Relaxed structures: Y4SiSe3

In Y4SiSe3, every Y atom was replaced by Dy, Yb or Lu. Each began in the structure of Y4SiSe3, and the atoms and the lattice relaxed within its symmetry.

Lu4SiSe3 (I4/mmm), held on the lattice of Y4SiSe3, relaxed in PBEsol:
{"group": "I4/mmm", "cell": {"a": 5.704, "c": 11.474}, "sites": [["Lu", "4c", 0, 0.5, 0], ["Lu", "4e", 0, 0, 0.2383], ["Se", "2b", 0, 0, 0.5], ["Se", "4d", 0, 0.5, 0.25], ["Si", "2a", 0, 0, 0]]}
